Relaxed structures from a DFT study of SiMe3F adsorbed on bare Co(0001)

They can include metastable forms and reference structures, such as a clean host or a free molecule. Learned potentials proposed many of the starting structures, and made any amorphous part.

A slab (C3Co64FH9Si, net moment 115.3 μB), relaxed in r2SCAN+rVV10 with the first 32 atoms held:
78
Lattice="9.8533 0 0 -4.9267 8.5332 0 0 0 27" pbc="T T F"
Co 0 1.422 5
Co 2.463 1.422 5
Co 4.927 1.422 5
Co 7.39 1.422 5
Co -1.232 3.555 5
Co 1.232 3.555 5
Co 3.695 3.555 5
Co 6.158 3.555 5
Co -2.463 5.689 5
Co 0 5.689 5
Co 2.463 5.689 5
Co 4.927 5.689 5
Co -3.695 7.822 5
Co -1.232 7.822 5
Co 1.232 7.822 5
Co 3.695 7.822 5
Co 1.232 0.711 7.001
Co 3.695 0.711 7.001
Co 6.158 0.711 7.001
Co 8.622 0.711 7.001
Co 0 2.844 7.001
Co 2.463 2.844 7.001
Co 4.927 2.844 7.001
Co 7.39 2.844 7.001
Co -1.232 4.978 7.001
Co 1.232 4.978 7.001
Co 3.695 4.978 7.001
Co 6.158 4.978 7.001
Co -2.463 7.111 7.001
Co 0 7.111 7.001
Co 2.463 7.111 7.001
Co 4.927 7.111 7.001
Co -0.041 1.445 9.063
Co 2.423 1.445 9.063
Co 4.886 1.445 9.063
Co 7.349 1.445 9.064
Co -1.272 3.579 9.061
Co 1.191 3.579 9.062
Co 3.655 3.579 9.062
Co 6.118 3.579 9.061
Co -2.504 5.712 9.062
Co -0.041 5.712 9.061
Co 2.423 5.712 9.063
Co 4.886 5.712 9.062
Co -3.735 7.845 9.062
Co -1.273 7.845 9.062
Co 1.191 7.846 9.064
Co 3.654 7.846 9.063
Co 1.199 0.73 10.989
Co 3.659 0.73 10.989
Co 6.122 0.732 10.991
Co 8.59 0.732 10.991
Co -0.033 2.865 10.989
Co 2.429 2.864 10.99
Co 4.892 2.865 10.988
Co 7.356 2.867 10.986
Co -1.266 4.997 10.99
Co 1.197 4.996 10.989
Co 3.662 4.996 10.989
Co 6.125 4.997 10.99
Co -2.497 7.13 10.989
Co -0.037 7.128 10.986
Co 2.429 7.127 10.99
Co 4.895 7.129 10.986
H 5.766 0.866 13.527
H 8.97 0.85 13.534
H 2.432 6.65 13.573
C 5.824 0.862 14.624
C 8.9 0.857 14.63
C 2.431 6.732 14.668
H -0.943 1.902 14.95
H -0.053 0.372 15.014
H 4.92 0.372 14.993
H 5.809 1.903 14.954
H 1.545 6.206 15.032
H 3.315 6.204 15.033
Si 2.433 8.515 15.192
F 7.356 0.007 16.799

A slab (C3Co64FH9Si, net moment 115.3 μB), relaxed in r2SCAN+rVV10 with the first 32 atoms held:
78
Lattice="9.8533 0 0 -4.9267 8.5332 0 0 0 27" pbc="T T F"
Co 0 1.422 5
Co 2.463 1.422 5
Co 4.927 1.422 5
Co 7.39 1.422 5
Co -1.232 3.555 5
Co 1.232 3.555 5
Co 3.695 3.555 5
Co 6.158 3.555 5
Co -2.463 5.689 5
Co 0 5.689 5
Co 2.463 5.689 5
Co 4.927 5.689 5
Co -3.695 7.822 5
Co -1.232 7.822 5
Co 1.232 7.822 5
Co 3.695 7.822 5
Co 1.232 0.711 7.001
Co 3.695 0.711 7.001
Co 6.158 0.711 7.001
Co 8.622 0.711 7.001
Co 0 2.844 7.001
Co 2.463 2.844 7.001
Co 4.927 2.844 7.001
Co 7.39 2.844 7.001
Co -1.232 4.978 7.001
Co 1.232 4.978 7.001
Co 3.695 4.978 7.001
Co 6.158 4.978 7.001
Co -2.463 7.111 7.001
Co 0 7.111 7.001
Co 2.463 7.111 7.001
Co 4.927 7.111 7.001
Co -0.04 1.446 9.061
Co 2.423 1.445 9.062
Co 4.887 1.446 9.063
Co 7.35 1.446 9.062
Co -1.272 3.579 9.062
Co 1.191 3.579 9.062
Co 3.655 3.578 9.061
Co 6.118 3.579 9.062
Co -2.503 5.712 9.062
Co -0.04 5.712 9.063
Co 2.423 5.711 9.061
Co 4.887 5.713 9.063
Co -3.735 7.846 9.063
Co -1.271 7.845 9.062
Co 1.191 7.846 9.062
Co 3.655 7.845 9.062
Co 1.201 0.733 10.988
Co 3.662 0.73 10.99
Co 6.125 0.73 10.99
Co 8.586 0.733 10.986
Co -0.033 2.863 10.989
Co 2.429 2.863 10.987
Co 4.893 2.861 10.989
Co 7.357 2.864 10.989
Co -1.264 4.997 10.99
Co 1.197 4.996 10.989
Co 3.66 4.995 10.984
Co 6.128 4.996 10.987
Co -2.495 7.131 10.987
Co -0.034 7.13 10.99
Co 2.427 7.131 10.986
Co 4.894 7.132 10.99
H 4.444 4.509 13.486
H 4.656 7.733 13.456
H 1.898 6.31 13.733
C 4.806 7.649 14.542
C 4.585 4.584 14.573
H -3.972 7.571 14.72
H 5.659 4.511 14.767
C 2.061 6.312 14.818
H 9.378 0.05 14.984
H 4.095 3.718 15.024
H 1.502 5.471 15.235
Si 3.874 6.182 15.201
H 1.632 7.236 15.214
F 4.041 6.187 16.799

A slab (C3Co64FH9Si, net moment 115.1 μB), relaxed in r2SCAN+rVV10 with the first 32 atoms held:
78
Lattice="9.8533 0 0 -4.9267 8.5332 0 0 0 27" pbc="T T F"
Co 0 1.422 5
Co 2.463 1.422 5
Co 4.927 1.422 5
Co 7.39 1.422 5
Co -1.232 3.555 5
Co 1.232 3.555 5
Co 3.695 3.555 5
Co 6.158 3.555 5
Co -2.463 5.689 5
Co 0 5.689 5
Co 2.463 5.689 5
Co 4.927 5.689 5
Co -3.695 7.822 5
Co -1.232 7.822 5
Co 1.232 7.822 5
Co 3.695 7.822 5
Co 1.232 0.711 7.001
Co 3.695 0.711 7.001
Co 6.158 0.711 7.001
Co 8.622 0.711 7.001
Co 0 2.844 7.001
Co 2.463 2.844 7.001
Co 4.927 2.844 7.001
Co 7.39 2.844 7.001
Co -1.232 4.978 7.001
Co 1.232 4.978 7.001
Co 3.695 4.978 7.001
Co 6.158 4.978 7.001
Co -2.463 7.111 7.001
Co 0 7.111 7.001
Co 2.463 7.111 7.001
Co 4.927 7.111 7.001
Co 3.654 3.582 9.049
Co 6.119 3.582 9.048
Co 1.196 7.846 9.045
Co 2.418 1.444 9.052
Co 4.884 1.443 9.061
Co 7.355 1.443 9.052
Co -0.039 1.459 9.067
Co -1.27 3.579 9.077
Co 1.189 3.58 9.088
Co -2.49 5.717 9.088
Co -0.036 5.707 9.077
Co 2.414 5.705 9.069
Co 4.887 5.715 9.055
Co -3.725 7.84 9.073
Co -1.28 7.842 9.068
Co 3.66 7.846 9.057
Co 1.205 0.731 11.017
Co 3.658 0.741 10.985
Co 6.13 0.729 10.98
Co 8.605 0.742 10.978
Co 2.454 2.842 10.969
Co 7.325 2.842 10.968
Co 4.892 2.868 10.975
Co -1.252 4.978 11.032
Co 3.655 4.999 10.975
Co 6.122 4.989 10.969
Co -2.492 7.117 11.05
Co 2.433 7.127 10.971
Co 4.882 7.138 10.99
Co -0.02 7.167 10.954
Co -0.027 2.862 11.056
Co 1.194 4.993 11.054
C -0.053 4.309 12.663
H -0.056 3.295 13.108
H -0.934 4.833 13.087
H 0.836 4.824 13.082
Si 1.641 0.152 13.202
F -2.518 7.22 13.394
H 3.78 1.329 13.74
H 4.402 7.625 13.83
H 2.389 2.341 14.122
H 9.307 0.816 14.19
C 2.766 1.315 14.152
C -4.848 8.453 14.213
H 2.824 0.996 15.198
H -4.584 8.238 15.254

A slab (C3Co64FH9Si, net moment 103.8 μB), relaxed in rev-vdW-DF2 with the first 32 atoms held:
78
Lattice="9.8918 0 0 -4.9459 8.5665 0 0 0 27.1053" pbc="T T F"
Co 0 1.428 5.019
Co 2.473 1.428 5.019
Co 4.946 1.428 5.019
Co 7.419 1.428 5.019
Co -1.237 3.569 5.019
Co 1.237 3.569 5.019
Co 3.709 3.569 5.019
Co 6.182 3.569 5.019
Co -2.473 5.711 5.019
Co 0 5.711 5.019
Co 2.473 5.711 5.019
Co 4.946 5.711 5.019
Co -3.709 7.853 5.019
Co -1.237 7.853 5.019
Co 1.237 7.853 5.019
Co 3.709 7.853 5.019
Co 1.237 0.714 7.028
Co 3.709 0.714 7.028
Co 6.182 0.714 7.028
Co 8.656 0.714 7.028
Co 0 2.855 7.028
Co 2.473 2.855 7.028
Co 4.946 2.855 7.028
Co 7.419 2.855 7.028
Co -1.237 4.997 7.028
Co 1.237 4.997 7.028
Co 3.709 4.997 7.028
Co 6.182 4.997 7.028
Co -2.473 7.139 7.028
Co 0 7.139 7.028
Co 2.473 7.139 7.028
Co 4.946 7.139 7.028
Co 0.01 1.422 9.067
Co 2.484 1.43 9.078
Co 4.958 1.421 9.066
Co 7.43 1.422 9.069
Co -1.225 3.565 9.068
Co 1.253 3.56 9.08
Co 3.713 3.56 9.077
Co 6.194 3.565 9.066
Co -2.462 5.705 9.07
Co 0.01 5.704 9.068
Co 2.483 5.707 9.066
Co 4.958 5.705 9.067
Co -3.698 7.847 9.067
Co -1.227 7.846 9.066
Co 1.247 7.847 9.069
Co 3.72 7.847 9.069
Co 1.238 0.7 11.005
Co 3.724 0.7 11.004
Co 6.192 0.709 11.016
Co 8.661 0.709 11.016
Co -0.005 2.851 11.007
Co 4.966 2.851 11.003
Co 7.426 2.851 11.014
Co -1.23 4.994 11.016
Co 1.238 5.005 11.006
Co 3.723 5.005 11.003
Co 6.191 4.995 11.013
Co -2.465 7.134 11.014
Co 0.007 7.136 11.014
Co 2.481 7.138 11.016
Co 4.954 7.135 11.015
Co 2.482 2.852 11.062
F 2.344 2.958 13.478
H 5.439 2.948 13.847
H 3.897 0.297 13.88
H 4.766 4.407 14.611
H 2.315 0.169 14.682
C 4.863 3.315 14.713
C 3.311 0.631 14.752
Si 3.196 2.489 14.814
H 5.456 3.109 15.619
H 3.807 0.24 15.656
H 2.072 4.192 16.225
H 1.18 2.652 16.25
C 2.185 3.098 16.259
H 2.665 2.836 17.214

A slab (C3Co64FH9Si, net moment 105.9 μB), relaxed in vdW-DF2 with the first 32 atoms held:
78
Lattice="10.2031 0 0 -5.1016 8.8362 0 0 0 27.9585" pbc="T T F"
Co 0 1.472 5.178
Co 2.55 1.472 5.178
Co 5.102 1.472 5.178
Co 7.652 1.472 5.178
Co -1.276 3.681 5.178
Co 1.276 3.681 5.178
Co 3.826 3.681 5.178
Co 6.377 3.681 5.178
Co -2.55 5.891 5.178
Co 0 5.891 5.178
Co 2.55 5.891 5.178
Co 5.102 5.891 5.178
Co -3.826 8.1 5.178
Co -1.276 8.1 5.178
Co 1.276 8.1 5.178
Co 3.826 8.1 5.178
Co 1.276 0.736 7.249
Co 3.826 0.736 7.249
Co 6.377 0.736 7.249
Co 8.928 0.736 7.249
Co 0 2.945 7.249
Co 2.55 2.945 7.249
Co 5.102 2.945 7.249
Co 7.652 2.945 7.249
Co -1.276 5.155 7.249
Co 1.276 5.155 7.249
Co 3.826 5.155 7.249
Co 6.377 5.155 7.249
Co -2.55 7.363 7.249
Co 0 7.363 7.249
Co 2.55 7.363 7.249
Co 5.102 7.363 7.249
Co 0.011 1.465 9.356
Co 2.563 1.472 9.365
Co 5.115 1.464 9.355
Co 7.665 1.465 9.359
Co -1.263 3.675 9.358
Co 1.292 3.672 9.367
Co 3.833 3.671 9.366
Co 6.39 3.675 9.356
Co -2.538 5.883 9.361
Co 0.012 5.883 9.358
Co 2.563 5.884 9.357
Co 5.115 5.883 9.357
Co -3.813 8.091 9.357
Co -1.264 8.091 9.356
Co 1.288 8.092 9.359
Co 3.839 8.092 9.359
Co 3.842 0.721 11.35
Co 1.279 0.721 11.351
Co 6.387 0.73 11.362
Co 8.935 0.729 11.362
Co -0.003 2.939 11.353
Co 2.56 2.939 11.394
Co 5.122 2.938 11.351
Co 7.66 2.939 11.361
Co -1.268 5.149 11.363
Co 6.387 5.149 11.361
Co 1.279 5.16 11.353
Co 3.841 5.158 11.352
Co -2.542 7.357 11.361
Co 0.009 7.359 11.361
Co 2.56 7.36 11.362
Co 5.111 7.357 11.362
F 2.352 3.049 14.028
H 3.747 0.293 14.47
H 5.43 2.898 14.48
H 2.153 0.246 15.231
C 3.165 0.652 15.324
C 4.864 3.272 15.338
H 4.823 4.362 15.26
Si 3.14 2.529 15.392
H 3.613 0.236 16.231
H 5.426 3.02 16.243
H 1.107 2.784 16.806
C 2.127 3.176 16.836
H 2.068 4.268 16.815
H 2.572 2.883 17.791

The free adsorbate (C3FH9Si), relaxed in rev-vdW-DF2:
14
C3FH9Si
Si 0.298 0.236 0.205
C 1.06 -0.343 -1.398
H 1.355 0.508 -2.028
H 0.348 -0.955 -1.973
H 1.955 -0.955 -1.214
C -0.131 -1.196 1.322
H 0.753 -1.816 1.532
H -0.533 -0.844 2.283
H -0.891 -1.842 0.857
C -1.174 1.345 -0.093
H -1.585 1.722 0.855
H -1.976 0.801 -0.614
H -0.899 2.212 -0.711
F 1.422 1.127 0.974

The free adsorbate (C3FH9Si), relaxed in vdW-DF2:
14
C3FH9Si
Si 0.297 0.236 0.205
C 1.067 -0.347 -1.409
H 1.36 0.5 -2.034
H 0.361 -0.955 -1.982
H 1.957 -0.953 -1.226
C -0.133 -1.206 1.332
H 0.746 -1.82 1.54
H -0.532 -0.855 2.287
H -0.888 -1.85 0.871
C -1.183 1.355 -0.094
H -1.591 1.73 0.848
H -1.982 0.816 -0.613
H -0.909 2.216 -0.707
F 1.431 1.134 0.981

A slab (C3Co64FH9Si, net moment 103.1 μB), relaxed in rev-vdW-DF2 with the first 32 atoms held:
78
Lattice="9.8918 0 0 -4.9459 8.5665 0 0 0 27.1053" pbc="T T F"
Co 0 1.428 5.019
Co 2.473 1.428 5.019
Co 4.946 1.428 5.019
Co 7.419 1.428 5.019
Co -1.237 3.569 5.019
Co 1.237 3.569 5.019
Co 3.709 3.569 5.019
Co 6.182 3.569 5.019
Co -2.473 5.711 5.019
Co 0 5.711 5.019
Co 2.473 5.711 5.019
Co 4.946 5.711 5.019
Co -3.709 7.853 5.019
Co -1.237 7.853 5.019
Co 1.237 7.853 5.019
Co 3.709 7.853 5.019
Co 1.237 0.714 7.028
Co 3.709 0.714 7.028
Co 6.182 0.714 7.028
Co 8.656 0.714 7.028
Co 0 2.855 7.028
Co 2.473 2.855 7.028
Co 4.946 2.855 7.028
Co 7.419 2.855 7.028
Co -1.237 4.997 7.028
Co 1.237 4.997 7.028
Co 3.709 4.997 7.028
Co 6.182 4.997 7.028
Co -2.473 7.139 7.028
Co 0 7.139 7.028
Co 2.473 7.139 7.028
Co 4.946 7.139 7.028
Co 0.014 1.431 9.062
Co 2.474 1.42 9.055
Co 4.954 1.422 9.066
Co 7.428 1.423 9.062
Co -1.226 3.569 9.084
Co 1.238 3.57 9.084
Co 3.717 3.57 9.058
Co 6.189 3.569 9.059
Co -2.46 5.711 9.082
Co 0.01 5.702 9.08
Co 2.474 5.704 9.071
Co 4.951 5.709 9.065
Co -1.236 7.845 9.069
Co 1.246 7.849 9.056
Co -3.697 7.851 9.075
Co 3.718 7.851 9.061
Co 1.254 0.706 11.043
Co 3.716 0.723 11.001
Co 6.191 0.709 11.007
Co 8.667 0.716 10.999
Co 2.497 2.834 10.988
Co 7.397 2.835 10.995
Co 4.95 2.854 11.003
Co -1.226 4.984 11.046
Co 3.713 4.992 11.006
Co 6.178 4.983 10.999
Co -2.473 7.132 11.047
Co 2.478 7.139 10.998
Co 4.939 7.139 11.003
Co 0.016 7.167 10.984
Co 0.005 2.851 11.058
Co 1.242 4.994 11.062
C -0.006 4.301 12.653
H -0.018 3.282 13.109
H -0.897 4.834 13.074
H 0.887 4.821 13.083
Si 1.65 0.21 13.252
F -2.541 7.291 13.468
H 3.81 1.379 13.794
H 4.388 7.764 13.886
H 2.414 2.422 14.141
H -0.535 0.94 14.23
C 2.784 1.385 14.196
C 0.069 0.02 14.264
H 2.822 1.083 15.257
H -4.615 8.377 15.315

A slab (C3Co64FH9Si, net moment 105.4 μB), relaxed in vdW-DF2 with the first 32 atoms held:
78
Lattice="10.2031 0 0 -5.1016 8.8362 0 0 0 27.9585" pbc="T T F"
Co 0 1.472 5.178
Co 2.55 1.472 5.178
Co 5.102 1.472 5.178
Co 7.652 1.472 5.178
Co -1.276 3.681 5.178
Co 1.276 3.681 5.178
Co 3.826 3.681 5.178
Co 6.377 3.681 5.178
Co -2.55 5.891 5.178
Co 0 5.891 5.178
Co 2.55 5.891 5.178
Co 5.102 5.891 5.178
Co -3.826 8.1 5.178
Co -1.276 8.1 5.178
Co 1.276 8.1 5.178
Co 3.826 8.1 5.178
Co 1.276 0.736 7.249
Co 3.826 0.736 7.249
Co 6.377 0.736 7.249
Co 8.928 0.736 7.249
Co 0 2.945 7.249
Co 2.55 2.945 7.249
Co 5.102 2.945 7.249
Co 7.652 2.945 7.249
Co -1.276 5.155 7.249
Co 1.276 5.155 7.249
Co 3.826 5.155 7.249
Co 6.377 5.155 7.249
Co -2.55 7.363 7.249
Co 0 7.363 7.249
Co 2.55 7.363 7.249
Co 5.102 7.363 7.249
Co 5.114 1.467 9.35
Co 7.666 1.467 9.347
Co 3.836 3.68 9.343
Co 6.387 3.681 9.347
Co 5.111 5.887 9.35
Co -1.271 8.089 9.35
Co 1.288 8.095 9.343
Co 3.836 8.096 9.346
Co 0.025 1.476 9.367
Co 2.546 1.459 9.351
Co -1.262 3.68 9.377
Co 1.279 3.681 9.377
Co -2.532 5.888 9.375
Co 0.011 5.879 9.375
Co 2.552 5.88 9.364
Co -3.813 8.105 9.372
Co 3.842 0.742 11.333
Co 8.945 0.74 11.337
Co 2.583 2.918 11.323
Co 5.107 2.944 11.347
Co 7.626 2.92 11.336
Co 3.829 5.147 11.349
Co 6.379 5.142 11.345
Co 0.016 7.399 11.324
Co 2.557 7.36 11.341
Co 5.093 7.357 11.339
Co 6.39 0.73 11.351
Co 0.005 2.946 11.411
Co -1.257 5.139 11.41
Co 1.277 5.148 11.417
Co -2.546 7.354 11.375
Co 1.297 0.72 11.463
C -0.015 4.458 13.164
H -0.033 3.445 13.589
H -0.89 4.988 13.572
H 0.874 4.961 13.573
Si 1.585 0.297 13.775
F -2.712 7.675 14.02
H 3.679 1.578 14.349
H 4.478 8.078 14.376
H 9.552 0.98 14.693
C 2.656 1.547 14.729
H 2.242 2.558 14.661
C -0.032 0.079 14.752
H 2.687 1.26 15.786
H -4.896 8.728 15.805
